Relaxed crystal structures

MoC (Amm2), relaxed in r2SCAN:
{"group": "Amm2", "cell": {"a": 2.881, "b": 2.849, "c": 15.115}, "sites": [["Mo", "2a", 0, 0, 0], ["Mo", "2b", 0.5, 0, 0.1673], ["Mo", "2a", 0, 0, 0.3333], ["C", "2b", 0.5, 0, 0.5553], ["C", "2a", 0, 0, 0.722], ["C", "2b", 0.5, 0, 0.8883]]}
